Relaxed structures: Ccce AuSn4(010) on F-43m YNiSb(110)

2 cells of AuSn4(010) on 3 of YNiSb(110), with [001] along [001]; the film is strained by +2.5% and −3.1% in the plane and +0.8% along its normal. The learned potential PET-MAD placed the film on the substrate, for up to three pairs of terminations. DFT then relaxed up to 6 Å on each side of the interface, with the rest of the substrate held and the rest of the film rigid, and the same atoms of each slab alone.

The interface (8 Au, 30 Ni, 30 Sb, 32 Sn and 30 Y atoms), relaxed in r2SCAN+rVV10:
130
Lattice="0 6.312 0 -13.3898 0 0 0 0 46.08" pbc="T T F"
Sb -11.158 0.065 6.926
Sb -6.695 0.065 6.926
Sb -2.231 0.065 6.926
Y -11.161 3.201 6.987
Y -6.698 3.201 6.987
Y -2.234 3.201 6.987
Ni -8.93 1.512 7.178
Ni -4.467 1.512 7.178
Ni -0.003 1.512 7.178
Sb -8.929 3.168 9.213
Sb -4.465 3.168 9.213
Sb -0.002 3.168 9.213
Ni -11.158 4.711 9.229
Ni -6.695 4.711 9.229
Ni -2.232 4.711 9.229
Y -8.926 6.306 9.236
Y -4.463 6.306 9.236
Y 0 6.306 9.236
Sb -11.158 0 11.462
Sb -6.695 0 11.462
Sb -2.232 0 11.462
Ni -8.927 1.578 11.462
Ni -4.463 1.578 11.462
Ni 0 1.578 11.462
Y -11.158 3.156 11.462
Y -6.695 3.156 11.462
Y -2.232 3.156 11.462
Y -8.927 0 13.694
Y -4.463 0 13.694
Y 0 0 13.694
Sb -8.927 3.156 13.694
Sb -4.463 3.156 13.694
Sb 0 3.156 13.694
Ni -11.158 4.734 13.694
Ni -6.695 4.734 13.694
Ni -2.232 4.734 13.694
Sb -11.158 0 15.925
Sb -6.695 0 15.925
Sb -2.232 0 15.925
Ni -8.927 1.578 15.925
Ni -4.463 1.578 15.925
Ni 0 1.578 15.925
Y -11.158 3.156 15.925
Y -6.695 3.156 15.925
Y -2.232 3.156 15.925
Y -8.927 0 18.157
Y -4.463 0 18.157
Y 0 0 18.157
Sb -8.927 3.156 18.157
Sb -4.463 3.156 18.157
Sb 0 3.156 18.157
Ni -11.158 4.734 18.157
Ni -6.695 4.734 18.157
Ni -2.232 4.734 18.157
Sb -11.158 0 20.389
Sb -6.695 0 20.389
Sb -2.232 0 20.389
Ni -8.927 1.578 20.389
Ni -4.463 1.578 20.389
Ni 0 1.578 20.389
Y -11.158 3.156 20.389
Y -6.695 3.156 20.389
Y -2.232 3.156 20.389
Sb -13.37 3.162 22.613
Sb -8.939 3.155 22.593
Sb -4.459 3.151 22.582
Ni -11.16 4.743 22.622
Ni -6.696 4.75 22.583
Ni -2.219 4.746 22.592
Y -8.933 6.31 22.648
Y -4.459 6.306 22.615
Y -13.378 0.01 22.655
Ni -4.455 1.544 24.834
Y -6.697 3.135 24.75
Y -2.235 3.127 24.766
Sb -6.656 0.006 24.871
Sb -2.252 0.009 24.872
Ni -13.367 1.579 24.896
Ni -8.929 1.559 24.851
Y -11.123 3.19 24.856
Sb -11.163 0.034 24.97
Sb -4.497 3.251 26.898
Sb -0.018 3.355 26.926
Ni -6.644 4.736 26.934
Ni -2.257 4.735 26.899
Sb -8.852 3.256 26.958
Y -8.826 0.092 27.185
Ni -11.1 4.745 27.189
Y -4.441 0.12 27.298
Y -0.132 0.166 27.279
Au -11.178 0.408 29.12
Sn -2.585 4.529 29.349
Sn -6.707 5.203 29.447
Sn -5.824 2.282 29.638
Sn -12.312 2.817 29.59
Sn -9.756 4.519 29.828
Sn -8.832 1.748 29.942
Sn -2.082 1.654 29.878
Sn -0.008 5.567 30.362
Au -4.348 0.035 30.478
Sn -0.335 2.537 32.543
Sn -6.91 2.481 32.603
Sn -2.63 4.812 32.619
Sn -6.081 5.555 32.611
Sn -10.205 1.541 32.727
Sn -3.419 1.661 32.682
Sn -9.225 4.631 32.766
Sn -12.456 5.893 33.002
Au -8.095 0.473 34.338
Au -1.401 0.473 34.338
Au -11.444 3.627 34.3
Au -4.749 3.627 34.3
Sn -12.567 1.512 35.858
Sn -5.872 1.512 35.858
Sn -9.231 2.616 35.887
Sn -2.536 2.616 35.887
Sn -6.96 4.649 35.88
Sn -0.265 4.649 35.88
Sn -10.323 5.755 35.852
Sn -3.628 5.755 35.852
Sn -9.997 1.865 38.692
Sn -3.302 1.865 38.692
Sn -10.042 5.345 38.747
Sn -3.347 5.345 38.747
Sn -12.895 5.369 38.687
Sn -6.2 5.369 38.687
Sn -12.846 1.89 38.761
Sn -6.151 1.89 38.761
Au -8.098 3.618 39.169
Au -1.403 3.618 39.169

The strained slab of Ccce AuSn4(010) alone (8 Au and 32 Sn atoms), relaxed in r2SCAN+rVV10:
40
Lattice="0 6.312 0 -13.3898 0 0 0 0 23.04" pbc="T T F"
Au -11.444 0.496 6.656
Au -4.749 0.497 6.655
Sn -13.377 2.223 7.1
Sn -6.682 2.224 7.1
Sn -9.511 5.08 7.095
Sn -2.816 5.081 7.095
Sn -9.541 2.239 7.215
Sn -2.846 2.24 7.215
Sn -13.348 5.064 7.212
Sn -6.652 5.065 7.212
Sn -10.308 1.527 10.002
Sn -3.613 1.527 10.001
Sn -6.983 2.613 9.982
Sn -0.289 2.613 9.982
Sn -9.205 4.7 9.98
Sn -2.51 4.7 9.98
Sn -12.573 5.786 9.997
Sn -5.878 5.786 9.997
Au -8.093 0.5 11.543
Au -1.398 0.5 11.543
Au -11.441 3.654 11.504
Au -4.746 3.654 11.504
Sn -12.565 1.539 13.063
Sn -5.87 1.539 13.063
Sn -9.229 2.643 13.092
Sn -2.534 2.643 13.092
Sn -6.957 4.676 13.085
Sn -0.262 4.676 13.085
Sn -10.321 5.782 13.057
Sn -3.626 5.782 13.057
Sn -9.995 1.892 15.897
Sn -3.3 1.892 15.897
Sn -12.893 5.396 15.892
Sn -6.198 5.396 15.892
Sn -12.844 1.917 15.966
Sn -6.149 1.917 15.966
Sn -10.039 5.372 15.952
Sn -3.345 5.372 15.952
Au -8.096 3.645 16.373
Au -1.401 3.645 16.373
